Relaxed structures from a DFT study of Mn on Ga's site at the Ga core of the 30° Shockley partial in GaAs (F-43m)

They can include metastable forms and reference structures, such as a clean host or a free molecule. Learned potentials proposed many of the starting structures, and made any amorphous part.

The defect in the dipole's cell (As288Ga287Mn, net moment 4 μB), relaxed in r2SCAN:
576
Lattice="21.4436 -19.6645 0.9696 20.3312 19.6645 -0.8532 0 0 16.0337" pbc="T T T"
As 12.495 9.404 -0.355
Ga 28.722 10.224 -0.294
As 17.196 6.133 -0.18
As 24.149 6.125 -0.151
Ga 26.453 6.942 -0.211
As 19.489 9.395 -0.164
As 26.424 9.393 -0.214
Ga 14.83 10.213 -0.231
Ga 21.805 10.208 -0.16
As 14.856 12.674 -0.206
Ga 24.115 13.479 -0.155
As 21.912 2.853 -0.065
Ga 17.262 3.682 -0.113
Ga 24.216 3.672 -0.093
Ga 19.517 6.942 -0.149
As 21.805 12.663 -0.126
Ga 17.187 13.487 -0.134
As 17.252 15.943 -0.052
As 24.138 15.933 -0.08
Ga 19.583 16.778 -0.025
As 12.97 -0.456 0.144
As 19.726 -0.415 0.073
As 26.732 -0.374 0.116
Ga 15.216 0.414 0.058
Ga 22.029 0.401 0.059
Ga 12.989 -2.917 0.288
Ga 26.884 -2.831 0.271
As 29.297 -6.936 0.412
As 31.642 -3.594 0.413
Ga 10.73 -6.305 0.466
Ga 31.627 -6.072 0.503
As 10.758 -3.896 0.474
As 8.392 -7.006 0.591
Ga 6.101 -2.9 0.716
Ga 33.994 -2.824 0.856
As 6.14 -0.425 0.857
Ga 3.902 0.444 0.962
As 41.223 -0.423 1.093
Ga 38.933 0.412 1.149
As 34.156 -0.374 1.246
As 4.219 2.887 1.2
Ga 6.58 3.688 1.266
As 6.635 6.145 1.37
Ga 34.471 3.741 1.483
As 34.517 6.185 1.521
As 32.164 2.985 1.649
Ga 8.981 6.93 1.561
Ga 11.329 10.249 1.623
As 11.427 2.809 1.685
As 13.69 6.129 1.726
Ga 29.904 6.99 1.652
As 29.89 9.431 1.684
As 9.583 -0.621 1.764
Ga 13.744 3.673 1.802
Ga 27.672 3.673 1.815
As 27.617 6.134 1.783
Ga 16.018 6.945 1.809
As 16.001 9.401 1.787
As 22.96 9.391 1.841
Ga 18.327 10.213 1.838
Ga 25.269 10.204 1.8
As 25.263 12.655 1.831
As 18.432 2.857 1.917
As 25.372 2.857 1.92
Ga 20.745 3.671 1.927
As 20.679 6.124 1.865
Ga 22.991 6.938 1.853
As 18.341 12.669 1.872
Ga 20.66 13.488 1.89
As 30.025 -0.508 2.017
As 20.711 15.944 1.971
Ga 23.026 16.776 1.953
As 16.279 -0.416 2.119
As 23.195 -0.422 2.074
Ga 11.766 0.396 2.077
Ga 18.577 0.408 2.078
Ga 25.485 0.403 2.053
As 18.728 -16.789 2.196
Ga 21.04 -15.956 2.168
As 21.104 -13.502 2.246
As 21.044 -3.687 2.198
Ga 16.411 -2.869 2.22
Ga 23.357 -2.872 2.204
Ga 16.491 -12.673 2.302
Ga 23.424 -12.683 2.259
As 16.499 -10.222 2.329
As 23.448 -10.227 2.291
Ga 18.808 -9.407 2.288
Ga 25.773 -9.415 2.337
As 18.789 -6.954 2.275
As 25.767 -6.959 2.315
Ga 14.156 -6.159 2.35
Ga 21.101 -6.139 2.262
As 14.118 -3.705 2.307
As 28.065 -3.689 2.311
Ga 32.147 0.636 2.31
Ga 28.093 -6.142 2.391
Ga 9.557 -3.01 2.406
Ga 30.411 -2.884 2.391
As 30.449 -10.259 2.49
Ga 11.874 -9.443 2.458
As 11.861 -7 2.491
As 32.794 -6.942 2.544
Ga 7.234 -6.2 2.61
As 7.251 -3.756 2.666
Ga 7.494 0.415 2.744
Ga 35.135 -6.156 2.758
As 35.193 -3.697 2.837
Ga 37.546 -2.891 2.93
As 2.833 -0.423 2.971
Ga 0.549 0.421 3.028
As 37.779 -0.436 3.131
Ga 35.496 0.373 3.209
As 7.796 2.829 3.259
As 35.61 2.858 3.436
Ga 33.372 6.984 3.547
Ga 10.17 3.587 3.611
As 10.163 6.071 3.598
Ga 31.058 3.839 3.664
As 31.043 6.255 3.662
Ga 12.493 6.928 3.704
As 12.495 9.402 3.656
Ga 28.736 10.222 3.709
As 28.823 2.844 3.819
As 17.19 6.125 3.83
Ga 26.462 6.947 3.793
As 19.49 9.394 3.844
As 26.431 9.399 3.792
Ga 14.827 10.218 3.779
Ga 21.807 10.211 3.849
As 14.848 12.68 3.806
As 14.928 2.853 3.85
As 21.914 2.854 3.943
Ga 17.254 3.671 3.901
Ga 24.215 3.674 3.915
As 24.156 6.128 3.856
Ga 19.512 6.939 3.861
As 21.817 12.668 3.881
Ga 17.18 13.488 3.879
Ga 24.13 13.489 3.853
As 24.182 15.948 3.925
Ga 28.893 0.36 4.008
As 17.235 15.944 3.967
Ga 19.563 16.776 3.988
As 19.759 -0.419 4.078
As 26.609 -0.43 4.09
Ga 15.059 0.409 4.093
Ga 22.049 0.404 4.067
As 22.182 -16.782 4.166
Ga 17.574 -15.963 4.216
Ga 24.511 -15.951 4.18
As 17.578 -3.692 4.221
As 24.53 -3.696 4.233
Ga 19.88 -2.87 4.193
As 12.734 -0.436 4.2
As 17.634 -13.505 4.289
As 24.581 -13.497 4.267
Ga 19.945 -12.684 4.258
Ga 26.914 -12.686 4.334
As 19.962 -10.228 4.29
Ga 15.346 -9.415 4.346
Ga 22.279 -9.412 4.291
As 15.327 -6.966 4.338
As 22.264 -6.958 4.276
Ga 17.63 -6.143 4.28
Ga 24.585 -6.148 4.304
Ga 12.942 -2.885 4.3
Ga 26.849 -2.875 4.271
As 13.046 -10.244 4.43
As 26.948 -10.225 4.356
As 29.297 -6.942 4.422
As 31.673 -3.627 4.447
Ga 29.283 -9.413 4.468
Ga 10.671 -6.143 4.483
Ga 31.635 -6.1 4.523
As 10.638 -3.663 4.498
As 8.384 -6.994 4.598
Ga 6.17 -2.901 4.718
Ga 34.044 -2.86 4.849
As 6.417 -0.437 4.815
Ga 4.091 0.418 4.933
Ga 32.208 0.638 4.872
As 41.149 -0.423 5.118
As 34.353 -0.432 5.23
Ga 38.861 0.416 5.186
As 4.248 2.875 5.198
Ga 6.596 3.678 5.26
As 6.645 6.139 5.367
Ga 34.504 3.748 5.463
As 34.528 6.189 5.53
As 32.216 2.974 5.608
Ga 8.986 6.928 5.563
Ga 11.331 10.245 5.636
As 11.386 2.786 5.717
As 13.678 6.111 5.739
Ga 29.898 7.002 5.695
As 29.888 9.439 5.705
Ga 13.724 3.649 5.82
Ga 27.666 3.674 5.815
As 27.614 6.133 5.789
Ga 16.01 6.934 5.818
As 15.998 9.393 5.792
As 22.959 9.389 5.849
Ga 18.325 10.208 5.845
Ga 25.269 10.198 5.808
As 25.257 12.648 5.844
As 18.438 2.857 5.924
As 25.37 2.853 5.925
Ga 20.749 3.672 5.936
As 20.681 6.124 5.872
Ga 22.992 6.936 5.86
As 18.343 12.664 5.876
Ga 20.663 13.488 5.892
Ga 23.033 16.783 5.945
As 30.219 -0.368 5.975
As 20.718 15.944 5.968
As 16.302 -0.422 6.069
As 23.189 -0.424 6.095
Ga 18.592 0.408 6.056
Ga 25.478 0.4 6.08
As 18.711 -16.786 6.207
Ga 21.028 -15.954 6.179
As 21.04 -3.688 6.214
Ga 16.412 -2.874 6.214
Ga 23.351 -2.874 6.218
As 21.098 -13.499 6.256
Ga 16.499 -12.669 6.309
Ga 23.418 -12.676 6.269
As 16.5 -10.219 6.342
As 23.448 -10.221 6.299
Ga 18.809 -9.406 6.3
Ga 25.775 -9.408 6.348
As 18.786 -6.954 6.289
As 25.774 -6.95 6.323
Ga 14.161 -6.163 6.344
Ga 21.098 -6.14 6.274
As 14.12 -3.71 6.286
As 28.072 -3.665 6.31
Ga 30.4 -2.801 6.346
Ga 11.628 0.385 6.274
Ga 11.875 -9.446 6.433
As 11.865 -7.004 6.432
Ga 28.104 -6.126 6.398
As 30.451 -10.262 6.498
As 32.795 -6.948 6.565
Ga 7.228 -6.214 6.628
Ga 9.524 -3.008 6.623
As 7.226 -3.773 6.712
Ga 35.133 -6.152 6.777
As 35.18 -3.691 6.875
As 2.87 -0.414 6.907
Ga 7.351 0.436 6.945
Ga 37.529 -2.879 6.951
Ga 0.58 0.423 6.981
As 37.696 -0.417 7.18
As 9.517 -0.614 7.254
Ga 35.399 0.447 7.3
As 7.758 2.855 7.288
As 35.593 2.903 7.461
Ga 10.148 3.604 7.634
As 10.154 6.082 7.611
Ga 33.369 6.992 7.556
Ga 31.076 3.726 7.657
As 31.067 6.179 7.661
Ga 12.49 6.929 7.715
As 12.497 9.4 7.665
Ga 28.722 10.222 7.722
As 28.807 2.882 7.831
As 17.196 6.132 7.838
Ga 26.457 6.934 7.803
As 26.425 9.387 7.8
Ga 14.831 10.213 7.786
As 14.858 12.674 7.811
Ga 28.997 0.438 7.947
As 14.949 2.851 7.858
Ga 17.262 3.682 7.906
Ga 24.219 3.669 7.927
As 24.15 6.122 7.866
Ga 19.516 6.942 7.869
As 19.488 9.396 7.853
Ga 21.804 10.209 7.857
As 21.805 12.664 7.891
Ga 17.189 13.488 7.882
Ga 24.114 13.481 7.86
As 24.137 15.935 7.936
As 21.914 2.851 7.954
As 17.254 15.944 7.963
Ga 19.583 16.779 7.99
As 19.728 -0.416 8.096
As 26.698 -0.41 8.065
Ga 15.217 0.413 8.078
Ga 22.031 0.399 8.085
As 22.19 -16.782 8.164
Ga 17.574 -15.958 8.233
Ga 24.519 -15.953 8.178
As 17.563 -3.685 8.233
As 24.543 -3.684 8.24
Ga 19.869 -2.867 8.204
As 12.971 -0.457 8.163
As 17.635 -13.501 8.301
As 24.585 -13.498 8.266
Ga 19.946 -12.681 8.27
Ga 26.92 -12.694 8.335
As 19.967 -10.225 8.299
Ga 22.283 -9.407 8.301
As 22.272 -6.953 8.284
Ga 17.62 -6.139 8.291
Ga 24.593 -6.138 8.311
Ga 12.989 -2.918 8.305
Ga 26.863 -2.858 8.277
As 13.027 -10.222 8.439
As 26.95 -10.23 8.362
Ga 15.336 -9.412 8.355
As 15.313 -6.959 8.35
As 29.295 -6.938 8.431
As 31.644 -3.59 8.432
Ga 29.284 -9.411 8.475
Ga 10.73 -6.306 8.482
Ga 31.624 -6.073 8.525
As 10.759 -3.896 8.492
As 8.392 -7.008 8.607
Ga 6.1 -2.899 8.733
Ga 34.003 -2.812 8.873
As 6.139 -0.425 8.873
Ga 3.901 0.445 8.978
As 41.223 -0.421 9.103
Ga 38.933 0.414 9.156
As 4.218 2.887 9.217
As 34.174 -0.368 9.268
Ga 6.58 3.689 9.283
As 6.635 6.146 9.388
Ga 34.486 3.75 9.505
As 34.526 6.191 9.54
Ga 8.981 6.931 9.579
Ga 11.329 10.251 9.641
As 11.427 2.809 9.703
As 32.187 3.001 9.67
As 13.69 6.128 9.744
Ga 29.907 6.994 9.677
As 29.892 9.435 9.701
As 9.582 -0.622 9.78
Ga 13.744 3.673 9.82
As 27.62 6.137 9.799
Ga 16.018 6.945 9.826
As 16.002 9.401 9.804
Ga 25.268 10.208 9.81
As 25.262 12.658 9.844
As 18.435 2.857 9.934
As 25.385 2.857 9.936
Ga 20.747 3.671 9.944
Ga 27.681 3.68 9.863
As 20.679 6.124 9.881
Ga 22.991 6.938 9.869
As 22.96 9.391 9.856
Ga 18.327 10.214 9.855
As 18.34 12.67 9.889
Ga 20.66 13.489 9.906
As 30.049 -0.402 9.998
As 20.71 15.945 9.988
Ga 23.025 16.777 9.97
As 16.284 -0.415 10.138
As 23.233 -0.417 10.088
Ga 11.765 0.396 10.095
Ga 18.584 0.409 10.1
Ga 25.537 0.405 10.068
As 18.727 -16.787 10.211
Ga 21.039 -15.955 10.183
As 21.049 -3.683 10.216
Ga 16.413 -2.868 10.238
Ga 23.362 -2.868 10.225
As 21.104 -13.5 10.263
Ga 16.497 -12.667 10.32
Ga 23.424 -12.682 10.276
As 16.503 -10.217 10.347
As 23.449 -10.225 10.308
Ga 18.811 -9.403 10.306
As 18.792 -6.951 10.292
As 25.77 -6.954 10.332
Ga 21.104 -6.135 10.279
As 14.119 -3.704 10.325
As 28.057 -3.674 10.323
Ga 25.774 -9.41 10.354
Ga 14.157 -6.158 10.367
Ga 28.096 -6.13 10.408
Ga 9.557 -3.01 10.423
Ga 30.379 -2.816 10.36
Ga 32.191 0.66 10.358
As 30.449 -10.257 10.509
Ga 11.876 -9.441 10.476
As 11.863 -6.998 10.508
As 32.796 -6.939 10.561
Ga 7.234 -6.2 10.625
As 7.251 -3.755 10.682
Ga 35.137 -6.152 10.773
Ga 7.493 0.415 10.761
As 35.195 -3.695 10.854
Ga 37.549 -2.89 10.946
As 2.83 -0.422 10.986
Ga 0.545 0.423 11.043
As 37.803 -0.437 11.145
Ga 35.524 0.368 11.23
As 7.795 2.829 11.275
As 35.616 2.856 11.458
Ga 10.169 3.587 11.628
As 10.163 6.072 11.615
Ga 33.378 6.991 11.566
Ga 31.083 3.847 11.693
As 31.052 6.262 11.683
Ga 12.493 6.93 11.721
As 12.495 9.403 11.672
Ga 28.736 10.226 11.726
As 17.19 6.125 11.847
Ga 26.457 6.966 11.8
As 26.428 9.413 11.803
Ga 14.827 10.219 11.795
As 14.848 12.682 11.823
As 14.928 2.853 11.867
As 28.84 2.872 11.857
Ga 17.254 3.672 11.917
Ga 24.221 3.673 11.932
As 24.158 6.128 11.87
Ga 19.512 6.939 11.878
As 19.49 9.395 11.861
Ga 21.807 10.212 11.865
As 21.817 12.669 11.897
Ga 17.179 13.489 11.896
Ga 24.13 13.489 11.869
As 24.181 15.948 11.942
As 21.919 2.855 11.959
As 17.234 15.945 11.985
Ga 19.562 16.776 12.006
As 19.781 -0.415 12.096
As 26.662 -0.409 12.12
Ga 15.059 0.41 12.109
Ga 22.081 0.406 12.085
Ga 28.958 0.392 12.052
As 22.181 -16.78 12.182
Ga 17.576 -15.962 12.234
Ga 24.51 -15.95 12.197
As 17.583 -3.687 12.239
Ga 19.886 -2.866 12.212
As 12.734 -0.435 12.217
As 17.639 -13.503 12.306
As 24.582 -13.495 12.284
Ga 19.949 -12.68 12.276
As 19.966 -10.223 12.307
Ga 22.283 -9.406 12.308
As 22.27 -6.951 12.293
Ga 17.634 -6.139 12.298
Ga 24.592 -6.137 12.322
As 24.542 -3.684 12.252
Ga 12.942 -2.884 12.317
Ga 26.862 -2.854 12.297
Ga 26.915 -12.682 12.351
As 13.051 -10.238 12.447
As 26.95 -10.22 12.373
Ga 15.35 -9.41 12.363
As 15.33 -6.961 12.356
As 29.3 -6.928 12.439
As 31.664 -3.589 12.432
Ga 29.284 -9.402 12.486
Ga 10.672 -6.141 12.499
Ga 31.633 -6.068 12.527
As 10.638 -3.661 12.515
As 8.384 -6.99 12.614
Ga 6.169 -2.901 12.735
As 6.414 -0.437 12.831
Ga 32.292 0.629 12.829
Ga 34.044 -2.851 12.863
Ga 4.088 0.418 12.95
As 41.153 -0.423 13.138
Ga 38.866 0.416 13.207
As 4.247 2.875 13.215
As 34.412 -0.44 13.257
Ga 6.595 3.678 13.276
As 6.646 6.14 13.383
Ga 34.506 3.753 13.482
As 34.535 6.194 13.548
As 32.231 2.959 13.631
Ga 8.986 6.931 13.579
Ga 11.329 10.253 13.648
As 11.386 2.786 13.733
Ga 29.903 7.013 13.711
As 29.891 9.449 13.721
Ga 13.724 3.649 13.836
Ga 27.662 3.734 13.826
As 13.678 6.112 13.756
As 27.608 6.176 13.796
Ga 16.01 6.935 13.834
As 15.998 9.394 13.809
Ga 25.268 10.2 13.825
As 18.439 2.858 13.939
As 25.38 2.866 13.942
As 20.682 6.124 13.888
Ga 22.994 6.937 13.875
As 22.959 9.389 13.865
Ga 18.325 10.208 13.862
As 25.257 12.65 13.861
As 18.343 12.665 13.893
Ga 20.663 13.487 13.91
As 30.343 -0.302 14.001
Ga 20.75 3.672 13.95
As 20.717 15.944 13.986
Ga 23.033 16.782 13.963
As 16.305 -0.421 14.082
As 23.227 -0.412 14.121
Ga 18.597 0.409 14.067
Ga 25.533 0.415 14.123
As 18.713 -16.785 14.226
Ga 21.029 -15.953 14.197
As 21.05 -3.68 14.231
Ga 16.414 -2.872 14.23
Ga 23.365 -2.864 14.238
As 21.101 -13.497 14.273
Ga 16.503 -12.664 14.326
Ga 23.421 -12.672 14.287
As 23.453 -10.215 14.316
Ga 18.813 -9.401 14.317
As 18.792 -6.948 14.306
As 25.784 -6.937 14.34
Ga 21.105 -6.134 14.291
As 14.121 -3.708 14.302
As 28.095 -3.633 14.332
Ga 30.423 -2.741 14.347
Ga 11.627 0.385 14.29
As 16.505 -10.215 14.359
Ga 25.78 -9.398 14.365
As 11.867 -7 14.449
Ga 14.163 -6.16 14.361
Ga 28.113 -6.1 14.416
As 30.451 -10.259 14.513
Ga 11.877 -9.441 14.45
As 32.792 -6.938 14.571
Ga 7.228 -6.213 14.645
Ga 9.524 -3.008 14.64
As 7.226 -3.772 14.728
Ga 35.131 -6.15 14.794
As 35.176 -3.692 14.891
As 2.87 -0.415 14.927
Ga 37.525 -2.879 14.969
Ga 0.58 0.422 15.002
Ga 7.351 0.436 14.962
As 37.708 -0.418 15.208
As 9.517 -0.614 15.271
Ga 35.413 0.446 15.323
As 7.758 2.855 15.304
As 35.595 2.902 15.479
Ga 10.148 3.604 15.65
As 10.154 6.083 15.626
Ga 33.365 6.993 15.568
Ga 31.051 3.712 15.651
As 31.066 6.174 15.673
Ga 12.489 6.932 15.729
As 28.771 2.887 15.806
As 14.949 2.852 15.873
Mn 29.066 0.443 15.993
As 22.191 -16.782 16.182
Ga 24.519 -15.953 16.195
As 17.564 -3.685 16.249
Ga 19.869 -2.866 16.219
Ga 17.575 -15.958 16.252
As 17.637 -13.5 16.318
As 24.586 -13.498 16.283
Ga 19.948 -12.679 16.287
As 19.97 -10.223 16.316
Ga 22.286 -9.404 16.318
As 22.277 -6.948 16.301
Ga 17.62 -6.139 16.308
Ga 24.599 -6.13 16.328
As 24.558 -3.673 16.259
Ga 26.92 -12.693 16.352
As 26.951 -10.229 16.378
Ga 15.336 -9.411 16.372
As 15.313 -6.959 16.367
As 13.027 -10.221 16.455
Ga 29.284 -9.41 16.49
